Relaxed structures: amorphous Sb22Ge15S50Te13

A learned potential made each cell by melting and quenching, and DFT then relaxed it at 0 K.

A cell of the glass, with its volume free (15 Ge, 50 S, 22 Sb and 13 Te atoms), relaxed in r2SCAN+rVV10:
100
Lattice="14.2128 0 0 0 14.2128 0 0 0 14.2128" pbc="T T T"
Ge 11.714 0.926 0.009
S 2.479 9.665 0.06
S 9.734 1.965 0.22
S 11.763 13.06 0.755
Te 13.773 2.246 1.041
Te 6.485 8.047 0.988
Te 12.079 4.509 1.265
S 9.4 5.389 1.29
Sb 7.353 10.829 1.305
S 7.282 13.863 1.756
Sb 0.564 5.849 1.883
Te 6.185 4.416 1.957
Sb 0.269 11.112 2.204
S 1.078 13.477 2.255
S 13.968 8.087 2.524
S 2.98 2.274 2.641
Te 3.428 6.778 2.655
Te 9.48 9.76 2.682
Te 11.264 13.751 3.068
Te 5.139 10.637 3.191
Sb 7.946 2.524 3.271
Sb 8.076 6.213 3.301
Sb 5.224 13.8 3.534
Sb 13.916 0.719 3.654
Sb 4.299 3.708 4.048
S 1.879 10.594 4.001
S 11.097 6.765 4.065
S 0.461 5.116 4.257
Sb 12.308 11.006 4.281
S 11.744 3.033 4.474
Sb 1.291 8.273 4.519
S 6.003 1.874 4.706
Ge 12.483 5.111 4.717
S 8.597 4.299 4.794
S 7.233 13.11 4.918
Sb 7.191 10.171 5.146
S 6.22 7.662 5.332
S 10.443 0.46 5.829
S 13.414 9.02 5.868
Te 13.868 12.693 5.95
Te 3.502 13.307 6.026
Sb 10.974 7.457 6.465
S 3.255 2.632 6.84
S 10.285 11.428 6.768
Ge 5.966 12.948 6.804
Sb 11.383 2.54 6.862
S 12.419 5.511 6.939
S 13.773 1.891 7.143
S 6.26 4.431 7.133
Ge 11.55 13.203 7.101
Ge 6.889 6.603 7.156
S 2.995 6.041 7.29
Te 2.977 9.82 7.41
S 6.258 10.833 7.401
S 9.048 6.18 7.553
Ge 4.183 4.278 7.945
S 6.3 0.403 8.161
Sb 0.224 9.809 8.231
Ge 3.898 0.763 8.252
Ge 3.842 7.671 8.548
Sb 9.625 9.905 8.692
S 14.157 7.419 8.883
S 6.055 7.657 8.949
S 0.999 13.157 9.012
S 11.574 13.959 9.182
Sb 13.75 0.94 9.426
S 11.747 10.24 9.938
S 8.445 11.675 9.931
S 4.567 3.855 10.13
S 0.865 4.478 10.306
S 4.154 12.552 10.342
Sb 8.05 4.938 10.511
Te 8.146 2.096 10.606
Ge 1.184 6.683 10.551
S 3.317 7.246 10.7
S 8.865 8.236 10.774
S 1.644 10.149 10.79
Ge 2.647 3.554 11.294
Sb 1.865 12.622 11.256
S 2.182 1.432 11.594
Ge 8.187 10.197 11.563
Te 10.684 4.991 11.703
S 11.803 1.099 12.008
Sb 11.344 9.055 12.08
S 6.009 9.92 12.062
Ge 5.372 12.06 12.128
Ge 10.045 2.51 12.245
S 7.214 13.302 12.375
S 0.353 7.177 12.588
S 6.949 5.392 12.685
Ge 0.829 9.371 12.749
S 9.691 10.616 13.16
S 13.202 10.464 13.275
S 2.925 4.205 13.433
Sb 8.69 6.839 13.627
S 5.455 1.967 13.718
S 4.338 12.653 14.054
Ge 6.089 14.116 14.131
Sb 3.005 1.814 14.152
Sb 3.771 7.489 14.18

A cell of the glass, with its volume free (15 Ge, 50 S, 22 Sb and 13 Te atoms), relaxed in r2SCAN+rVV10:
100
Lattice="14.2563 0 0 0 14.2563 0 0 0 14.2563" pbc="T T T"
S 9.423 7.201 0.123
S 5.279 9.516 0.064
S 9.409 3.509 0.244
Ge 3.778 2.028 1.077
Ge 9.99 5.463 1.202
Sb 3.962 11.227 1.342
Te 6.188 1.077 1.627
S 12.194 5.297 1.632
S 11.737 9.602 1.606
Te 1.8 0.48 1.665
Sb 3.462 7.441 1.762
Sb 9.831 1.764 1.853
Te 12.726 1.315 1.981
S 3.64 3.927 2.246
Sb 6.157 4.545 2.233
S 2.704 9.59 2.66
S 14.238 11.494 2.825
Ge 8.24 8.283 2.9
Sb 11.834 11.817 2.862
S 8.855 5.432 3.143
S 8.412 10.758 3.135
Te 1.607 5.951 3.358
Te 5.571 7.038 3.621
Ge 5.957 1.184 4.208
Te 14.131 7.885 4.24
Te 9.684 3.391 4.302
Sb 12.118 5.699 4.644
S 13.654 3.784 4.719
S 7.727 14.149 4.741
S 3.935 0.44 4.787
Sb 0.655 12.842 4.8
S 11.545 10.314 4.916
S 5.569 10.813 4.9
Ge 9.257 10.166 5.053
S 12.69 13.782 5.059
S 5.917 3.179 5.208
S 8.851 8.037 5.213
Sb 3.413 2.79 5.537
S 2.935 8.63 5.982
Sb 6.748 12.509 6.259
S 0.198 11.22 6.628
Ge 4.428 10.121 6.703
S 0.942 1.416 6.899
Te 10.977 1.884 6.892
S 8.842 11.435 6.86
Sb 12.155 11.953 6.914
S 1.596 5.55 7.083
S 12.312 6.152 7.113
Sb 3.848 6.577 7.067
Sb 13.432 3.376 7.152
Sb 0.141 7.564 7.186
Te 8.817 3.945 7.641
S 3.282 11.628 7.832
S 6.055 9.118 7.907
S 3.975 2.892 7.995
Sb 4.508 13.782 8.062
S 11.914 9.515 8.248
S 7.222 5.935 8.301
Ge 2.138 1.86 8.747
S 3.303 7.286 9.36
Sb 10.264 5.49 9.501
S 6.516 13.365 9.465
Te 13.013 13.962 9.672
S 2.801 0.016 9.808
Ge 5.032 8.589 9.836
Sb 10.819 1.631 10.093
S 0.723 2.774 10.204
S 11.954 3.819 10.208
Ge 12.33 9.93 10.336
Ge 6.921 5.662 10.465
S 14.223 6.322 10.75
S 4.441 10.53 10.795
S 5.382 4.153 10.923
S 0.31 9.928 10.865
S 9.576 12.761 10.969
Ge 11.826 12.193 11.139
Sb 5.886 0.659 11.328
Sb 1.856 4.707 11.274
S 6.422 7.716 11.331
S 8.821 5.104 11.465
S 8.058 1.698 11.891
Te 10.834 8.471 11.891
Sb 7.979 10.928 11.87
Ge 0.611 8.061 12.018
S 11.368 1.294 12.541
S 2.783 7.781 12.533
Ge 3.695 9.812 12.75
Ge 4.43 4.742 13.019
Sb 9.335 0.014 13.128
S 3.861 2.363 13.161
Te 6.346 12.857 13.23
S 12.227 12.055 13.353
Sb 12.628 5.754 13.466
S 2.441 11.394 13.636
Sb 14.13 1.257 13.852
Te 0.73 4.091 13.886
Ge 11.011 10.198 13.872
S 13.932 7.772 14.022
S 8.868 10.847 14.146
S 6.342 5.305 14.176

A cell of the glass, with its volume free (15 Ge, 50 S, 22 Sb and 13 Te atoms), relaxed in r2SCAN+rVV10:
100
Lattice="14.3301 0 0 0 14.3301 0 0 0 14.3301" pbc="T T T"
S 1.017 4.697 0.122
Sb 9.382 6.312 0.093
Ge 6.447 3.808 0.373
S 3.255 8.382 0.426
Sb 4.822 13.109 0.563
Sb 5.706 9.873 0.849
Sb 2.88 2.077 1.009
Te 14.217 10.209 0.996
S 4.804 5.15 1.071
Sb 7.584 0.705 1.434
S 8.246 3.2 1.539
S 11.97 3.743 1.583
S 11.391 7.432 1.55
Te 8.013 11.586 1.694
Sb 14.214 12.958 1.706
S 4.268 11.36 2.209
Te 7.688 6.939 2.303
Te 10.442 0.325 2.382
S 0.749 1.822 2.508
Sb 2.044 9.329 2.528
Te 11.597 12.142 2.643
S 4.035 0.778 2.82
S 1.465 6.925 2.879
Sb 9.662 8.866 2.937
Sb 12.349 5.649 3.061
S 1.399 12.716 3.661
Ge 2.005 0.536 3.78
S 5.677 3.853 4.2
Sb 9.887 4.987 4.59
Sb 4.831 6.12 4.607
S 11.129 2.427 4.751
S 10.367 7.533 4.992
Te 7.25 0.863 5.15
Ge 1.581 6.965 5.096
Te 8.405 10.544 5.328
S 13.374 10.596 5.389
Sb 10.007 0.315 5.506
S 13.286 14.271 5.73
S 2.821 5.312 5.847
S 4.752 12.362 5.788
S 2.351 1.305 5.874
S 2.339 8.958 5.861
S 13.866 7.07 6.012
Sb 6.956 3.872 6.284
S 6.434 6.38 6.423
Ge 0.224 9.112 6.583
Ge 6.268 11.151 6.736
Ge 13.792 12.333 6.716
Ge 0.363 1.255 6.916
Ge 11.543 2.973 6.9
S 10.804 5.077 6.923
Sb 9.012 8.301 6.993
S 13.772 3.289 7.063
S 1.619 12.226 7.241
Sb 5.587 14.294 7.414
S 4.938 3.238 7.612
S 11.223 9.08 7.757
S 5.681 9.315 7.84
S 10.381 1.399 7.883
S 7.168 12.538 8.271
S 12.395 12.263 8.441
S 0.444 9.274 8.795
S 0.643 0.857 9.105
Ge 1.613 13.177 9.264
S 13.11 6.54 9.406
S 3.825 12.99 9.642
Ge 11.537 8.07 9.7
Ge 13.484 10.826 9.753
Te 7.197 1.087 9.933
Sb 5.873 3.61 9.854
Sb 6.095 10.284 10.074
S 11.32 3.409 10.172
S 8.601 10.309 10.159
S 9.808 6.822 10.382
S 0.537 4.2 10.904
Ge 12.761 4.917 10.865
S 6.389 7.846 10.873
S 0.637 12.015 10.954
S 12.064 9.755 11.13
Te 11.133 14.007 11.085
Te 3.66 2.606 11.23
Ge 8.506 8.386 11.271
Te 3.639 5.968 11.36
Sb 4.921 0.071 11.457
Sb 10.843 2.186 12.321
Ge 1.28 5.743 12.399
S 0.482 7.829 12.584
Sb 2.442 9.289 12.598
S 7.199 5.043 12.947
S 12.192 5.627 12.922
S 13.166 2.03 13.153
S 5.257 11.281 13.206
S 8.18 0.17 13.423
Sb 8.894 12.159 13.377
Sb 5.316 6.767 13.506
S 8.967 8.611 13.451
Te 11.665 12.716 13.475
Te 2.372 14.031 13.719
Ge 13.252 4.026 14.117
S 5.563 1.847 14.245

A cell of the glass, with its volume free (15 Ge, 50 S, 22 Sb and 13 Te atoms), relaxed in r2SCAN+rVV10:
100
Lattice="14.42 0 0 0 14.42 0 0 0 14.42" pbc="T T T"
Te 10.417 6.105 0.045
Ge 12.343 4.389 0.3
S 7.262 3.686 0.526
S 0.701 9.922 0.602
Te 9.346 11.72 0.745
S 11.47 2.429 0.798
Sb 1.558 12.226 1.003
Sb 12.098 10.82 1.242
S 2.831 4.7 1.626
S 0.593 1.903 1.731
S 13.71 5.446 1.712
Te 4.771 0.864 1.829
Te 7.554 8.104 1.816
Te 9.236 14.183 2.049
Ge 0.898 3.994 2.435
S 11.511 8.782 2.595
Te 4.87 7.948 2.772
Sb 12.771 1.965 2.909
Sb 4.656 3.491 2.866
S 6.339 11.619 2.883
S 2.821 11.638 3.089
Te 11.643 13.845 3.337
Sb 8.468 10.522 3.376
Sb 9.269 6.553 3.576
Te 1.766 7.832 3.588
S 13.827 11.241 3.828
Ge 1.319 10.345 4.236
Sb 4.982 10.274 4.449
Sb 2.194 0.318 4.514
S 10.676 3.202 4.611
S 7.628 1.543 4.733
Sb 12.124 5.347 4.774
Sb 11.643 9.618 4.946
S 14.209 0.383 5.011
Te 0.414 4.325 5.003
Te 7.157 5.402 5.059
Te 3.393 2.804 5.267
S 9.807 7.986 5.499
S 9.381 12.28 5.457
Ge 8.65 3.361 5.554
S 7.083 9.497 5.626
S 13.328 7.948 5.981
Sb 1.905 7.766 6.427
S 1.868 10.246 6.407
S 6.015 12.945 6.393
S 4.436 7.688 6.481
Ge 7.68 11.468 6.537
S 2.761 13.638 6.65
Sb 7.71 0.259 6.838
Sb 13.94 1.604 7.223
S 11.744 4.993 7.16
S 5.72 1.495 7.8
S 8.975 3.086 7.796
Ge 12.492 6.955 7.847
Te 11.544 0.376 7.997
Ge 1.04 13.922 8.048
S 14.222 12.057 8.335
Ge 4.65 8.497 8.532
Ge 6.911 3.132 8.628
S 6.039 5.185 8.715
S 4.663 10.75 8.66
S 8.373 11.322 8.671
S 2.915 2.975 8.972
S 11.078 8.024 9.187
S 14.126 6.528 9.325
S 6.672 8.171 9.465
Ge 12.787 13.194 9.635
S 3.023 7.603 9.75
Ge 6.623 10.402 9.68
S 14.096 2.649 9.981
S 1.988 13.794 10.095
Sb 3.623 1.188 10.515
S 10.991 4.696 10.487
S 11.353 11.674 10.505
Sb 1.695 3.999 10.847
S 6.997 2.801 10.872
Ge 6.288 4.94 10.937
Sb 12.304 6.824 10.998
Ge 12.403 3.232 11.324
S 14.206 9.658 11.269
Sb 6.28 13.38 11.381
Sb 13.803 0.222 11.724
S 6.779 11 11.834
S 11.501 1.315 11.9
S 7.853 6.094 12.008
Sb 4.089 7.614 11.989
S 4.37 5.102 12.066
S 2.99 10.549 12.127
Ge 12.617 10.965 12.196
S 2.403 2.231 12.389
S 13.647 4.307 12.881
Ge 1.272 9.378 12.919
S 4.278 13.647 12.858
Sb 8.912 4.125 13.123
S 1.895 7.232 13.053
Te 7.978 0.091 13.323
S 13.377 12.703 13.355
S 11.531 9.556 13.543
Sb 5.861 1.936 13.88
Sb 4.113 11.526 14.104

A cell of the glass, with its volume free (15 Ge, 50 S, 22 Sb and 13 Te atoms), relaxed in r2SCAN+rVV10:
100
Lattice="14.309 0 0 0 14.309 0 0 0 14.309" pbc="T T T"
Sb 1.966 7.613 0.243
Sb 11.744 3.084 0.527
S 6.015 12.45 0.508
S 12.064 11.212 0.63
Ge 7.393 14.214 0.57
Te 5.36 4.153 0.674
Te 2.6 4.177 1.04
S 12.647 0.806 1.062
Sb 10.868 9.109 1.236
Sb 1.178 11.993 1.224
S 9.407 13.58 1.25
S 7.9 7.062 1.268
Sb 5.477 6.88 1.608
Te 2.177 0.334 1.713
S 13.669 4.058 1.858
Te 3.462 10.451 2.007
S 6.487 1.096 2.209
Te 14.028 8.164 2.173
S 10.222 2.687 2.415
Sb 4.986 13.393 2.557
Sb 7.257 10.187 2.84
Ge 12.985 5.93 2.853
S 10.743 6.175 2.909
Ge 11.708 1.158 3.092
S 9.794 10.189 3.436
S 0.278 11.601 3.482
Te 2.494 5.259 3.577
Te 6.815 4.786 4.093
S 6.938 12.374 4.128
S 10.836 13.74 4.168
S 5.935 8.929 4.318
Ge 2.27 10.949 4.31
S 13.107 1.906 4.663
Ge 4.425 4.086 4.816
S 13.248 5.703 5.101
Ge 11.031 5.86 5.124
Sb 11.474 9.405 5.14
S 4.384 1.905 5.192
S 3.216 12.723 5.252
S 2.293 9.172 5.592
Sb 6.846 1.639 5.662
S 9.932 4.078 5.863
Sb 5.454 11.495 5.991
Sb 11.936 0.368 6.179
S 10.218 7.589 6.28
S 13.861 13.139 6.51
S 10.708 11.219 6.608
Sb 7.88 5.205 6.749
S 4.015 5.302 6.704
S 1.288 2.593 6.864
Te 7.751 9.804 7.352
Sb 5.627 7.938 7.515
Te 6.344 13.824 7.465
S 13.637 9.665 7.646
S 7.018 3.088 7.666
Ge 12.66 11.65 7.652
Sb 1.739 10.462 7.813
Ge 2.716 3.973 7.888
S 12.24 3.7 8.092
Ge 0.039 3.359 8.572
S 1.223 5.193 9.018
S 4.534 11.195 9.069
Te 2.831 8.139 9.181
S 3.975 2.84 9.352
S 11.966 12.753 9.45
S 2.568 13.914 9.494
Sb 8.557 11.474 9.608
S 0.164 1.886 10.249
Ge 11.514 3.937 10.234
Te 6.692 7.734 10.162
S 10.028 9.673 10.347
S 0.716 11.005 10.329
Ge 2.391 1.66 10.397
S 10.26 5.791 10.415
Sb 5.132 13.125 10.535
S 13.076 8.043 10.689
Te 10.398 1.752 10.972
Sb 4.707 9.693 11.028
Ge 1.765 12.661 11.237
Sb 11.833 11.084 11.282
Ge 0.975 8.061 11.386
S 6.863 11.362 11.47
Sb 8.117 3.205 11.635
S 13.156 4.519 11.631
Ge 12.011 6.451 11.814
Sb 5.543 5.916 12.247
S 10.301 12.867 12.175
S 3.633 12.307 12.418
S 3.1 1.717 12.49
S 0.187 13.59 12.523
Te 6.77 0.926 12.58
S 1.365 6.182 12.656
S 1.345 9.516 13.111
Sb 8.384 6.526 13.196
S 4.918 7.875 13.639
Sb 0.948 1.345 13.673
S 8.699 4.137 13.818
S 11.364 6.772 13.856
S 8.961 10.07 14.159
Ge 10.099 11.967 14.17

A cell of the glass, with its volume free (15 Ge, 50 S, 22 Sb and 13 Te atoms), relaxed in r2SCAN+rVV10:
100
Lattice="14.4093 0 0 0 14.4093 0 0 0 14.4093" pbc="T T T"
Ge 13.224 9.271 0.174
S 12.839 7.129 0.584
Ge 5.843 7.853 0.565
S 8.073 11.176 0.694
Ge 7.863 13.402 0.731
S 9.704 0.216 0.937
Ge 3.156 1.65 1.114
S 5.33 2.259 1.077
Sb 11.249 12.616 1.132
Sb 0.745 6.432 1.255
S 4.639 6.323 1.654
S 1.727 3.155 1.753
Sb 0.647 11.965 1.878
Te 13.379 14.271 1.92
S 7.418 8.267 2.149
S 13.036 10.442 2.087
Te 4.276 10.64 2.075
S 1.54 8.602 2.162
S 6.683 13.676 2.596
S 3.024 0.003 2.685
Sb 6.997 11.107 2.924
S 10.835 4.935 3.056
S 7.284 4.651 3.241
S 14.351 5.447 3.355
Sb 6.038 6.758 3.649
Te 10.226 11.964 3.696
Te 3.402 3.757 3.931
Sb 12.338 6.721 4.001
Sb 9.032 0.078 4.09
Ge 9.085 5.047 4.447
Ge 2.728 1.31 4.535
Sb 0.888 8.761 4.506
Te 1.467 11.563 4.568
S 3.07 7.742 4.995
Te 0.234 1.058 5.22
S 11.287 0.468 5.404
S 8.892 7.124 5.358
Sb 11.876 3.318 5.528
S 9.409 3.491 5.993
S 3.802 0.23 6.183
Te 11.064 9.927 6.17
S 12.492 5.74 6.25
Te 7.603 13.333 6.261
Sb 5.983 1.302 6.413
Te 4.482 4.355 6.563
Sb 1.719 5.184 6.643
Sb 13.043 11.957 6.585
Sb 4.011 8.262 7.239
S 3.516 10.683 7.358
Sb 10.536 0.549 7.723
Te 8.951 6.725 7.755
S 14.232 10.181 7.866
S 12.147 2.587 7.988
Sb 14.329 1.163 8.132
S 7.343 10.157 8.23
Sb 11.476 8.08 8.269
Ge 1.733 11.079 8.637
S 12.201 13.363 8.568
Te 1.89 7.133 8.678
S 1.677 13.266 8.838
Te 0.82 3.791 8.945
Ge 5.673 0.806 9.044
S 5.286 13.048 9.601
Sb 3.725 4.066 9.842
Ge 7.096 11.734 9.77
S 10.656 9.789 9.919
S 9.055 12.812 9.867
S 7.517 1.713 10.026
S 3.897 1.589 10.142
S 5.291 7.966 10.081
Sb 7.68 8.653 10.172
S 9.757 3.936 10.483
S 2.272 10.076 10.586
S 13.665 8.129 11.035
S 6.03 4.603 11.096
Ge 8.403 0.026 11.189
S 14.247 0.868 11.189
Sb 11.819 5.048 11.265
S 13.619 11.939 11.27
Ge 1.199 13.298 11.268
Ge 11.593 8.699 11.618
Ge 0.276 10.076 11.587
S 7.041 10.582 11.651
Ge 5.354 6.583 11.805
S 10.345 0.709 11.957
S 10.403 6.886 12.056
Ge 9.791 2.84 12.425
S 0.658 4.229 12.74
Sb 3.078 4.187 12.679
S 3.313 6.66 12.687
Te 6.498 13.754 12.923
Sb 5.954 2.327 13.09
S 7.012 7.107 13.229
S 11.646 3.682 13.335
Sb 0.23 1.845 13.443
S 11.496 10.042 13.393
S 2.554 0.871 13.518
S 0.849 9.67 13.731
S 8.162 3.092 13.928
S 4.761 9.679 14.344
